Relaxed structures: amorphous SiO2/HfO2 with an oxide layer of 75% W and 25% Ga

Each slab has the added oxide between SiO2 below and HfO2 above. Learned potentials melted, quenched and relaxed it. DFT then relaxed only its middle, for up to 12 steps.

A slab (Ga2Hf24O117Si24W6), relaxed in r2SCAN:
173
Lattice="10.5 0 0 0 10.5 0 0 0 30" pbc="T T F"
O 3.287 2.171 5.127
O 3.533 9.895 5.071
O 1.272 0.677 5.16
O 3.229 7.18 5.42
O 9.991 2.781 5.514
O 2.45 4.68 5.638
Si 2.821 0.724 5.674
O 5.011 3.895 5.814
O 9.232 0.253 5.863
Si 0.002 1.269 5.921
O 7.404 2.807 5.97
Si 3.462 3.5 6.034
Si 3.416 8.642 6.101
Si 2.376 6.126 6.332
Si 8.826 3.444 6.442
O 8.62 5.064 6.54
O 0.836 6.633 6.494
Si 6.089 3.212 6.818
O 1.993 8.897 6.897
O 4.726 8.61 7.035
O 7.237 9.408 6.989
O 6.768 6.92 7.234
Si 8.752 9.887 7.162
O 3.221 0.674 7.28
O 9.786 8.64 7.335
Si 0.744 7.982 7.424
O 0.48 1.343 7.48
O 5.498 1.942 7.64
O 3.233 3.182 7.633
Si 7.53 5.58 7.656
Si 6.188 8.374 7.652
O 3.021 6.167 7.847
O 6.457 4.384 7.869
O 9.069 2.975 7.984
Si 3.953 1.817 8.182
O 8.807 0.345 8.482
Si 9.789 1.639 8.541
O 1.155 7.629 8.961
O 8.157 5.816 9.16
Si 2.624 6.976 9.24
O 6.196 8.363 9.249
O 3.79 1.3 9.672
O 3.656 8.156 9.755
O 10.093 1.933 10.097
O 2.455 5.849 10.368
Si 5.115 8.558 10.427
Si 7.778 5.327 10.658
O 3.171 3.343 10.931
O 8.48 3.906 10.945
O 6.153 5.171 10.869
O 5.57 10.029 10.975
Si 3.722 1.856 11.195
Si 9.035 2.422 11.246
O 7.783 1.377 11.264
Si 2.703 4.753 11.506
O 5.261 7.495 11.636
Si 6.356 0.752 11.783
O 5.24 1.94 11.767
O 8.254 6.42 11.805
O 2.75 0.981 12.141
Si 5.35 5.929 12.07
O 1.33 4.481 12.297
O 3.909 5.32 12.434
O 9.941 2.555 12.607
O 6.634 0.262 13.274
Si 0.544 3.507 13.317
Si 7.645 6.751 13.291
O 6.277 5.875 13.403
O 4.317 9.484 13.508
O 7.286 8.309 13.552
Ga 2.856 0.062 13.67
O 1.601 2.648 14.215
O 10.383 4.513 14.367
W 5.895 9.322 14.362
O 8.657 6.362 14.457
O 1.617 9.417 14.451
Si 9.859 5.72 15.246
O 3.227 0.934 15.288
O 5.307 7.958 15.397
O 0.483 6.882 15.55
O 3.764 3.73 15.701
O 6.115 10.418 15.755
W 2.532 2.481 15.89
W 0.984 8.635 15.961
O 10.069 9.478 16.347
O 7.333 7.276 16.62
O 0.759 2.876 16.664
O 9.482 5.011 16.674
O 4.469 6.005 16.895
O 5.862 2.287 17.314
W 5.757 7.258 17.299
O 2.047 8.819 17.383
Hf 5.032 4.055 17.462
O 2.954 2.197 17.64
O 1.555 5.259 17.715
O 5.004 8.931 17.723
Hf 5.844 0.338 17.754
W 0.153 4.166 17.869
O 6.538 5.273 17.956
O 7.529 9.507 17.985
O 9.731 2.792 19.012
O 6.476 7.402 19.228
O 4.354 0.578 19.268
O 4.204 3.987 19.323
O 9.803 5.196 19.253
O 3.83 7.209 19.441
O 1.681 0.27 19.502
O 6.958 0.751 19.518
O 1.524 3.704 19.473
O 1.339 7.247 19.473
O 8.958 7.605 19.496
O 9.379 10.464 19.483
Hf 7.756 5.716 19.587
Hf 2.523 8.896 19.585
Hf 2.684 1.977 19.728
W 8.033 9.217 19.656
O 7.2 3.77 19.837
Hf 2.53 5.588 19.774
Ga 8.062 2.174 19.938
Hf 10.473 3.766 20.95
Hf 5.172 7.387 20.916
O 6.547 9.2 20.892
Hf 0.164 0.264 21.029
Hf 5.399 0.508 21.026
Hf 10.433 7.219 20.987
Hf 5.458 3.871 21.055
O 6.383 5.73 21.122
O 1.181 2.054 21.231
O 1.167 8.979 21.168
O 1.151 5.496 21.263
O 3.92 9.127 21.269
O 3.892 2.12 21.361
O 9.153 2.063 21.431
O 3.866 5.581 21.408
O 6.399 2.142 21.494
O 9.042 5.608 21.466
O 9.123 9.089 21.491
O 4.998 0.347 23.081
O 10.25 0.337 23.095
O 4.999 3.844 23.081
O 10.252 3.838 23.098
O 5 7.346 23.077
O 10.251 7.341 23.098
O 2.471 0.341 23.276
O 7.724 0.35 23.288
O 2.474 3.844 23.279
O 7.725 3.847 23.286
O 2.471 7.344 23.275
O 7.728 7.348 23.287
Hf 3.591 2.093 23.562
Hf 8.842 2.097 23.582
Hf 3.59 5.596 23.562
Hf 8.842 5.596 23.582
Hf 3.59 9.094 23.56
Hf 8.842 9.099 23.58
Hf 1.009 0.339 24.675
Hf 6.25 0.349 24.669
Hf 1.011 3.84 24.677
Hf 6.252 3.848 24.669
Hf 1.01 7.341 24.677
Hf 6.252 7.348 24.666
O 4.961 2.1 25.038
O 4.959 5.601 25.036
O 4.959 9.098 25.034
O 2.161 2.09 25.094
O 7.402 2.1 25.104
O 10.219 2.09 25.05
O 2.157 5.595 25.094
O 7.399 5.598 25.099
O 10.214 5.589 25.055
O 2.159 9.088 25.094
O 7.399 9.1 25.1
O 10.215 9.097 25.054

A slab (Ga2Hf24O117Si24W6), relaxed in r2SCAN:
173
Lattice="10.5 0 0 0 10.5 0 0 0 30" pbc="T T F"
O 6.418 1.572 5.192
O 6.151 4.342 5.218
O 4.098 6.416 5.193
O 1.29 6.825 5.237
O 9.166 7.465 5.337
O 8.534 3.008 5.365
O 7.341 9.453 5.498
O 0.769 2.7 5.763
Si 6.956 3.012 5.761
O 10.021 4.987 5.826
Si 5.498 5.743 5.825
O 6.619 6.899 5.769
O 4.811 10.078 5.757
Si 2.75 7.057 5.932
Si 6.309 0.128 5.951
Si 10.364 6.546 5.967
Si 7.791 7.989 6.052
O 2.642 0.963 6.222
Si 9.867 3.431 6.172
O 2.774 8.665 6.163
Si 3.431 10.082 6.585
Si 2.055 2.389 6.72
O 3.116 3.634 6.74
O 5.06 5.32 7.331
O 2.64 6.227 7.326
O 6.863 2.955 7.394
O 6.517 0.387 7.536
O 10.346 6.828 7.578
O 9.66 3.035 7.747
Si 3.524 4.917 7.684
O 8.091 8.083 7.659
O 3.594 10.123 8.192
O 1.585 2.335 8.278
Si 6.589 1.735 8.421
Si 9.029 7.041 8.498
O 8.13 5.674 8.672
Si 0.291 3.118 8.929
O 5.16 1.853 9.154
O 0.701 4.646 9.287
O 3.498 4.578 9.316
O 7.728 1.495 9.541
Si 3.025 9.846 9.653
O 6.159 4.273 9.848
O 9.378 7.634 9.936
Si 7.238 5.475 10.029
O 3.312 8.302 10.022
O 1.466 10.147 9.981
O 10.287 2.435 10.276
Si 4.663 4.188 10.469
O 6.332 6.784 10.507
Ga 1.783 5.11 10.625
O 3.806 0.278 10.714
Si 4.878 1.435 10.712
O 7.834 9.618 10.807
Si 7.661 0.718 10.978
Si 8.963 8.535 11.216
O 4.366 2.844 11.275
O 8.171 5.168 11.34
O 1.879 6.679 11.449
O 6.169 0.974 11.535
O 4.44 5.348 11.54
Si 2.906 7.904 11.564
Si 1.091 10.09 11.597
O 10.207 9.342 11.741
Si 10.171 2.065 11.846
O 2.109 3.891 11.925
Si 5.394 6.607 11.872
O 8.735 1.339 11.995
O 0.926 1.08 12.165
O 4.349 7.733 12.309
O 2.22 9.17 12.307
O 8.552 7.549 12.416
Si 7.993 6.077 12.694
O 10.28 3.308 12.872
O 6.415 6.237 13.056
W 1.457 3.808 13.672
O 8.663 5.427 14.002
O 3.448 4.075 14.358
O 0.947 5.301 14.5
O 0.358 9.623 14.591
O 1.551 2.466 14.767
O 5.448 8.997 15.062
O 2.768 6.987 15.658
W 8.285 5.463 15.827
Ga 3.847 8.404 15.775
O 8.135 9.572 15.941
W 3.545 3.554 16.096
O 7.244 4.17 16.159
O 7.468 6.973 16.221
W 0.807 9.696 16.228
O 2.622 9.751 16.153
O 3.967 1.873 16.318
Hf 1.258 6.1 16.423
W 6.583 9.212 16.526
O 9.85 5.095 16.7
O 2.068 4.263 16.844
O 0.239 7.972 16.816
O 0.048 0.688 16.891
O 4.793 4.441 16.898
O 5.982 0.3 17.099
O 4.969 7.936 17.218
O 1.107 6.157 18.524
O 6.778 8.758 18.458
Hf 4.921 1.172 18.641
O 1.226 9.627 18.616
O 6.159 2.777 18.677
O 0.936 2.707 18.763
O 8.975 2.683 18.765
O 3.658 2.854 18.784
O 6.212 6.216 18.826
O 3.811 6.344 18.825
O 9.185 9.665 18.832
O 9.084 6.211 18.872
Hf 10.317 0.967 18.967
Hf 10.325 7.947 19.037
O 4.207 9.58 18.992
Hf 10.229 4.374 19.059
Hf 5.061 4.457 19.063
W 5.061 7.807 19.128
O 6.469 0.731 20.001
Hf 7.568 2.59 20.185
Hf 7.7 9.639 20.205
Hf 2.476 9.725 20.22
Hf 2.315 2.686 20.264
Hf 2.352 6.179 20.271
Hf 7.656 6.158 20.285
O 1.213 0.88 20.467
O 6.515 4.402 20.505
O 1.175 4.497 20.498
O 1.23 7.909 20.484
O 3.726 1.002 20.58
O 6.308 7.961 20.599
O 8.942 0.922 20.689
O 9.001 4.41 20.694
O 3.736 4.505 20.695
O 3.767 7.895 20.681
O 8.961 7.923 20.71
O 2.594 2.685 22.362
O 7.843 2.685 22.365
O 2.594 6.187 22.363
O 7.843 6.186 22.365
O 2.594 9.685 22.362
O 7.844 9.683 22.364
O 5.122 2.684 22.56
O 10.371 2.682 22.565
O 5.122 6.183 22.559
O 10.371 6.182 22.563
O 5.122 9.685 22.559
O 10.372 9.683 22.562
Hf 4.011 0.935 22.847
Hf 9.261 0.93 22.849
Hf 4.01 4.435 22.845
Hf 4.01 7.934 22.845
Hf 9.259 7.932 22.85
Hf 9.259 4.431 22.851
Hf 1.347 2.682 23.95
Hf 6.596 2.683 23.95
Hf 1.347 6.181 23.95
Hf 6.596 6.183 23.95
Hf 1.348 9.681 23.949
Hf 6.595 9.683 23.949
O 2.644 0.934 24.319
O 7.893 0.932 24.322
O 2.642 4.434 24.318
O 7.892 4.435 24.323
O 2.643 7.934 24.321
O 7.892 7.934 24.324
O 0.202 0.931 24.375
O 5.451 0.935 24.372
O 0.202 4.432 24.378
O 5.451 4.435 24.373
O 0.203 7.932 24.374
O 5.452 7.934 24.371

A slab (Ga2Hf24O117Si24W6), relaxed in r2SCAN:
173
Lattice="10.5 0 0 0 10.5 0 0 0 30" pbc="T T F"
O 2.559 4.74 5.106
O 4.433 6.752 5.119
O 5.259 4.156 5.175
O 10.474 4.151 5.442
Si 4.066 5.213 5.553
O 2.59 8.597 5.552
O 5.133 9.379 5.615
O 5.955 1.586 5.66
O 10.284 9.016 5.83
O 7.864 3.404 5.853
Si 6.244 3.152 6.04
Si 4.122 8.143 5.958
Si 1.242 4.993 6.057
O 0.971 6.608 6.088
O 7.634 10.082 6.117
Si 6.064 0.06 6.274
Si 1.165 8.214 6.26
Si 9.262 3.897 6.517
Si 8.955 9.348 6.756
O 3.843 5.244 7.152
O 9.126 5.378 7.159
O 8.441 7.936 7.33
O 5.896 3.523 7.585
O 1.379 4.453 7.609
O 4.256 7.725 7.557
O 9.848 2.943 7.732
O 5.434 0.229 7.773
O 1.408 8.662 7.793
O 6.817 6.023 7.933
Si 8.358 6.497 8.009
O 9.446 10.3 7.97
Si 3.867 6.323 8.346
Si 6.134 4.733 8.647
Si 0.545 3.571 8.706
O 2.387 6.452 8.888
Si 5.777 0.526 9.311
O 7.331 0.85 9.264
O 4.879 5.537 9.34
Si 8.685 -0.001 9.433
Si 1.613 8.833 9.355
O 8.944 6.652 9.504
O 1.113 2.327 9.583
O 3.196 8.98 9.627
O 0.397 4.806 9.771
O 1.069 10.226 9.926
O 4.911 1.761 9.969
O 7.011 4.314 10.001
Si 1.404 6.053 10.168
O 0.901 7.654 10.222
O 8.305 9.074 10.161
O 5.517 9.75 10.307
O 9.473 1.006 10.403
Si 0.571 1.114 10.549
O 2.852 5.28 10.838
Si 8.487 7.576 10.769
Si 4.045 9.424 10.895
Si 4.159 1.768 11.414
O 7.258 6.633 11.353
Si 7.372 4.987 11.465
O 3.525 0.294 11.617
O 3.073 2.934 11.644
O 0.946 5.931 11.888
O 3.889 8.218 11.949
O 9.475 7.737 12.041
O 0.896 1.212 12.114
O 8.768 4.514 12.122
W 2.608 4.652 12.485
O 5.279 1.971 12.622
O 6.303 4.424 12.623
Si 0.187 7.052 12.837
O 1.114 3.866 13.238
Si 2.975 7.868 13.221
O 1.349 8.156 13.22
O 3.054 6.244 13.397
O 3.951 4.057 13.603
Ga 0.916 2.016 13.678
Ga 9.71 4.478 13.681
W 5.616 3.251 13.908
O 10.2 6.186 14.104
O 9.792 2.669 14.38
O 3.528 8.701 14.471
O 7.186 2.485 14.555
O 2.045 1.516 15.014
O 4.579 2.389 15.283
O 5.886 4.751 15.298
O 8.691 4.465 15.677
O 2.423 3.983 15.847
W 8.567 2.277 15.927
Si 3.061 2.431 15.884
O 8.854 0.529 15.953
Hf 2.478 8.653 16.112
O 2.099 6.704 16.221
O 7.391 6.983 16.191
W 7.22 5.304 16.37
O 0.842 9.53 16.621
O 10.015 2.414 17.197
O 7.354 2.578 17.214
W 2.182 5.207 17.223
Hf 10.297 0.364 17.536
O 3.108 2.059 17.453
O 3.64 8.762 17.594
O 0.656 4.555 17.825
O 6.655 9.238 17.923
O 3.661 4.619 18.024
O 6.963 4.92 18.123
O 2.094 6.5 18.948
O 9.091 10.335 18.884
O 1.063 1.236 19.024
O 5.42 1.716 19.147
O 5.481 7.027 19.24
Hf 3.599 2.801 19.254
Hf 0.122 3.101 19.305
Hf 6.885 3.201 19.344
O 8.314 7.439 19.258
Hf 3.519 8.033 19.394
W 6.802 8.476 19.417
O 8.731 2.472 19.52
O 2.019 3.811 20.12
O 4.983 4.01 20.119
O 4.999 9.252 20.169
O 10.178 4.843 20.256
O 2.346 9.258 20.265
Hf 8.856 0.673 20.724
O 7.322 4.743 20.689
O 7.221 9.88 20.666
Hf 5.401 0.59 20.821
Hf 1.551 5.749 20.753
Hf 8.782 6.196 20.805
Hf 1.468 0.362 20.877
Hf 5.487 5.778 20.863
O 3.501 1.536 21.025
O 3.523 6.672 21.17
O 10.325 9.948 21.219
O 6.967 1.879 21.27
O 0.04 2.043 21.266
O 0.08 7.053 21.327
O 6.951 7.197 21.37
O 1.756 0.69 22.94
O 5.255 0.691 22.94
O 8.758 0.69 22.94
O 1.755 5.941 22.938
O 5.256 5.941 22.939
O 8.757 5.941 22.937
O 1.756 3.216 23.132
O 5.256 3.216 23.134
O 8.754 3.216 23.132
O 1.755 8.468 23.13
O 5.256 8.467 23.133
O 8.755 8.467 23.132
Hf 0.004 2.101 23.422
Hf 3.505 2.101 23.423
Hf 7.005 2.102 23.423
Hf 0.005 7.351 23.42
Hf 3.505 7.352 23.421
Hf 7.005 7.352 23.421
Hf 1.756 4.687 24.521
Hf 5.256 4.688 24.521
Hf 8.755 4.688 24.521
Hf 1.756 9.937 24.522
Hf 5.256 9.938 24.523
Hf 8.757 9.937 24.523
O 0.006 0.732 24.897
O 3.506 0.731 24.898
O 7.005 0.73 24.897
O 0.005 3.54 24.944
O 3.506 3.54 24.947
O 7.005 3.539 24.95
O 0.004 5.982 24.895
O 3.505 5.981 24.895
O 7.007 5.981 24.894
O 0.006 8.789 24.946
O 3.505 8.79 24.947
O 7.006 8.789 24.948

A slab (Ga2Hf24O117Si24W6), relaxed in r2SCAN:
173
Lattice="10.5 0 0 0 10.5 0 0 0 30" pbc="T T F"
O 8.712 0.802 5.162
O 3.571 0.845 5.329
O 0.924 1.578 5.277
O 3.072 6.178 5.318
O 9.361 3.34 5.404
O 2.744 3.464 5.418
O 8.337 8.736 5.604
O 6.132 10.405 5.561
Si 9.87 1.815 5.742
O 0.664 5.128 5.726
Si 2.43 1.911 5.846
O 8.807 6.131 5.814
O 4.128 8.732 5.788
Si 7.721 10.218 5.906
Si 2.249 4.91 5.966
Si 9.651 4.77 6.148
Si 4.583 10.281 6.087
Si 3.612 7.319 6.374
Si 8.448 7.494 6.644
O 9.931 1.533 7.346
O 4.711 6.505 7.253
O 7.008 7.413 7.338
O 2.352 7.602 7.384
O 2.51 1.845 7.473
O 7.852 10.403 7.518
O 2.392 4.998 7.591
O 4.439 0.126 7.69
O 9.295 4.494 7.721
O 9.434 7.773 7.922
O 7.606 2.42 8.014
O 6.715 4.896 8.102
Si 6.062 6.389 8.113
Si 8.604 1.15 8.199
Si 2.115 6.365 8.423
Si 3.667 1.329 8.492
Si 7.96 3.932 8.473
O 4.771 2.489 8.868
O 0.676 6.391 9.142
Si 10.293 7.755 9.262
O 0.765 9.011 9.488
O 3.184 6.687 9.638
O 5.811 6.799 9.638
O 2.965 0.443 9.69
O 8.898 0.794 9.72
O 8.347 3.943 10.042
Si 4.477 7.319 10.407
O 4.649 8.961 10.387
O 9.235 7.691 10.479
Si 4.504 2.667 10.566
O 2.861 2.866 10.717
Ga 1.381 10.047 10.789
Si 3.96 10.314 10.924
O 0.296 3.419 11.065
O 4.874 1.148 11.174
Si 9.13 0.696 11.319
O 5.179 3.863 11.337
Si 9.196 3.573 11.357
O 0.193 0.556 11.614
Si 1.733 3.3 11.771
O 8.657 2.138 11.937
O 4.493 6.801 11.917
Si 8.81 8.276 11.908
O 8.369 9.841 11.868
O 2.786 9.912 11.94
O 2.175 4.724 12.444
O 9.087 4.833 12.372
O 7.688 7.238 12.45
Ga 5.097 5.254 12.527
O 10.087 8.073 12.932
O 1.744 2.341 13.104
Si 8.011 5.787 13.127
O 6.681 4.961 13.32
Si 2.248 5.203 13.979
O 3.871 5.424 14.24
O 1.22 6.412 14.187
Si 10.313 7.191 14.255
O 8.937 6.239 14.494
O 3.835 1.507 14.693
W 2.222 2.057 14.884
O 1.815 4.067 15.096
O 1.145 0.719 15.33
O 6.211 6.203 15.367
O 10.485 8.141 15.55
O 8.97 1.016 15.669
O 3.652 8.17 15.662
O 8.241 3.812 15.934
W 4.721 5.629 16.158
O 4.769 3.884 16.307
Hf 7.952 5.596 16.7
O 6.537 1.874 16.762
W 8.297 2.166 16.775
O 2.481 2.424 16.838
O 2.969 6.055 16.849
O 8.047 7.7 16.927
O 9.98 5.985 17.02
O 0.031 2.843 17.128
W 2.818 8.24 17.185
W 9.777 7.913 17.288
O 2.229 9.906 17.284
Hf 0.664 0.874 17.446
Hf 1.455 4.228 17.433
O 10.013 9.694 17.515
O 5.801 5.889 17.696
Hf 4.614 2.414 17.881
O 1.167 7.649 18.135
O 8.901 1.391 18.399
O 4.084 8.129 18.436
O 8.15 4.745 18.609
O 3.118 4.007 18.651
O 5.772 0.691 18.755
O 3.397 1.224 18.918
O 5.606 3.561 19.093
O 9.358 7.701 19.213
O 0.738 4.54 19.321
O 0.772 0.788 19.475
Hf 6.236 5.357 19.616
O 6.196 7.529 19.906
Hf 0.833 7.843 20.235
Hf 9.396 4.508 20.309
W 6.137 0.747 20.449
Hf 9.316 0.811 20.371
O 2.385 6.57 20.411
Hf 2.648 4.471 20.506
Hf 4.105 7.831 20.458
O 2.393 9.148 20.494
Hf 2.581 0.833 20.573
O 7.511 1.912 20.564
O 7.603 9.895 20.571
Hf 7.996 7.862 20.684
O 4.658 5.755 20.891
O 7.771 5.781 20.865
O 9.928 2.642 20.997
O 10.143 9.41 21.045
O 4.977 9.677 21.037
O 4.919 1.978 21.05
O 2.154 2.674 21.078
O 10.317 6.169 21.071
O 3.616 0.764 22.648
O 8.868 0.758 22.647
O 3.617 4.251 22.639
O 8.871 4.269 22.639
O 3.622 7.74 22.645
O 8.874 7.769 22.637
O 6.14 0.761 22.842
O 0.893 4.263 22.84
O 6.146 4.26 22.826
O 0.901 7.763 22.837
O 6.147 7.757 22.828
O 0.895 0.76 22.853
Hf 5.025 2.512 23.129
Hf 10.282 2.513 23.131
Hf 5.026 6.007 23.123
Hf 10.281 6.015 23.124
Hf 5.033 9.506 23.126
Hf 10.281 9.51 23.136
Hf 2.366 0.758 24.236
Hf 7.613 0.762 24.227
Hf 2.365 4.258 24.228
Hf 7.61 4.265 24.219
Hf 2.365 7.754 24.23
Hf 7.615 7.76 24.219
O 3.655 2.511 24.605
O 8.901 2.519 24.593
O 3.655 5.998 24.599
O 6.46 6.011 24.648
O 8.902 6.019 24.59
O 3.657 9.502 24.593
O 8.905 9.511 24.602
O 1.214 2.513 24.661
O 6.463 2.518 24.652
O 1.212 6.013 24.657
O 1.217 9.505 24.666
O 6.466 9.508 24.651

A slab (Ga2Hf24O117Si24W6), relaxed in r2SCAN:
173
Lattice="10.5 0 0 0 10.5 0 0 0 30" pbc="T T F"
O 4.519 5.859 5.177
O 6.736 7.377 5.316
O 4.384 8.617 5.279
O 4.951 3.143 5.512
O 5.227 0.574 5.714
O 8.844 5.83 5.654
Si 5.155 7.275 5.7
O 8.979 3.137 5.853
O 2.621 10.382 5.966
O 0.638 4.596 6.111
Si 4.517 4.554 6.168
Si 4.161 9.939 6.185
Si 8.043 7.101 6.251
O 9.036 8.365 6.313
O 8.569 0.456 6.359
O 1.422 2.11 6.421
Si 9.541 4.578 6.37
Si 5.426 1.963 6.529
Si 8.461 1.982 6.875
O 3.075 4.313 6.861
Si 1.598 0.597 7.002
Si 1.624 3.633 6.975
O 6.899 2.22 7.094
Si 9.264 9.726 7.149
O 0.322 10.137 7.194
O 5.689 4.797 7.275
O 5.017 7.252 7.326
O 7.51 6.721 7.748
O 4.37 9.854 7.825
O 4.508 1.939 7.883
O 9.303 4.631 8.004
Si 6.006 6.187 8.047
O 9.339 2.092 8.256
O 2.257 0.732 8.48
O 1.1 3.578 8.528
O 8.564 9.489 8.617
Si 3.866 0.668 8.666
Si 10.008 3.449 8.888
O 1.404 7.857 9.153
O 5.656 6.026 9.615
O 6.547 8.374 9.592
Si 8.066 8.812 9.991
O 4.388 0.673 10.188
Si 2.496 7.252 10.248
O 2.8 5.695 10.278
O 9.358 7.837 10.322
O 3.941 8.013 10.267
Si 5.462 7.443 10.37
Si 0.404 8.321 10.402
O 9.698 3.552 10.452
O 0.416 9.93 10.632
O 1.458 7.658 11.499
O 7.708 9.493 11.467
Si 4.194 0.509 11.787
Ga 2.827 4.818 11.831
Si 0.999 0.255 11.895
O 0.271 1.672 11.925
Si 10.402 3.246 11.883
O 5.975 7.467 11.907
O 2.61 0.259 11.987
O 1.246 4.054 12.031
O 4.543 4.343 12.159
Si 6.495 8.93 12.435
O 5.191 9.88 12.382
O 4.606 1.808 12.636
O 9.304 3.59 13.066
Si 5.102 3.239 13.155
O 9.514 7.458 13.236
O 0.524 9.96 13.23
O 6.697 3.235 13.469
O 2.72 5.427 13.739
O 7.053 8.633 13.944
O 7.721 5.848 14.383
W 8.422 7.448 14.525
W 8.228 3.507 14.626
O 1.512 3.125 14.703
O 4.337 3.459 14.676
O 1.395 7.727 14.706
W 0.697 9.253 14.917
O 2.134 0.037 15.144
O 8.723 1.892 15.131
W 2.58 4.364 15.114
O 9.325 9.459 15.243
O 9.569 4.385 15.647
O 6.907 3.73 15.962
O 9.526 6.96 16.041
O 5.528 0.988 16.103
O 3.864 7.164 16.16
O 1.432 5.517 16.293
Si 10.216 5.577 16.541
Hf 5.236 2.883 16.582
Hf 9.28 0.495 16.807
O 3.204 1.908 16.815
O 0.695 9.477 16.845
W 2.183 0.465 16.944
O 3.623 4.428 16.858
O 0.53 1.445 17.075
Si 6.446 0.35 17.245
O 7.338 9.488 17.172
O 3.559 9.796 17.313
O 7.614 1.45 17.476
W 3.301 6.306 17.515
O 10.03 5.356 18.107
O 4.762 5.86 18.501
O 5.673 0.194 18.716
O 5.28 2.883 18.673
O 2.675 7.64 18.681
O 9.32 0 18.85
O 9.417 2.78 19.046
O 2.171 5.245 18.971
O 1.878 10.336 19.039
O 2.15 2.738 19.212
O 9.217 8.043 19.198
O 5.7 8.2 19.175
Hf 3.987 9.379 19.247
Hf 0.426 3.954 19.34
Hf 7.528 9.214 19.295
Hf 3.781 3.983 19.458
Ga 0.22 9.427 19.599
O 7.334 5.63 20.225
Hf 9.086 1.546 20.512
Hf 5.765 1.608 20.456
Hf 9.027 6.583 20.541
Hf 5.677 6.677 20.526
O 7.391 0.253 20.579
O 3.934 0.372 20.581
Hf 2.027 1.292 20.635
Hf 2.152 6.665 20.579
O 0.28 5.51 20.692
O 3.951 5.496 20.843
O 0.266 0.303 20.923
O 0.671 8.1 20.882
O 3.78 8.08 20.949
O 7.35 2.725 21.029
O 4.049 2.826 21.047
O 7.414 8.022 21.04
O 0.438 2.805 21.09
O 2.166 6.909 22.647
O 9.158 6.905 22.648
O 2.17 1.652 22.672
O 5.662 1.65 22.673
O 9.157 1.65 22.674
O 5.66 6.904 22.651
O 2.169 9.436 22.845
O 5.671 9.434 22.848
O 9.166 9.434 22.846
O 2.167 4.179 22.857
O 5.662 4.177 22.867
O 9.163 4.176 22.863
Hf 0.417 8.319 23.125
Hf 3.918 8.316 23.127
Hf 7.417 8.316 23.13
Hf 0.415 3.064 23.155
Hf 3.914 3.061 23.159
Hf 7.412 3.063 23.16
Hf 2.17 0.395 24.249
Hf 2.166 5.657 24.236
Hf 5.662 5.657 24.243
Hf 9.164 5.657 24.238
Hf 5.669 0.395 24.252
Hf 9.167 0.394 24.251
O 0.416 1.69 24.624
O 3.916 1.689 24.634
O 7.411 1.691 24.635
O 0.413 6.949 24.597
O 3.912 6.949 24.605
O 7.411 6.949 24.606
O 0.416 4.509 24.672
O 3.911 4.507 24.68
O 7.414 4.509 24.678
O 0.418 9.746 24.663
O 3.92 9.745 24.663
O 7.421 9.746 24.669
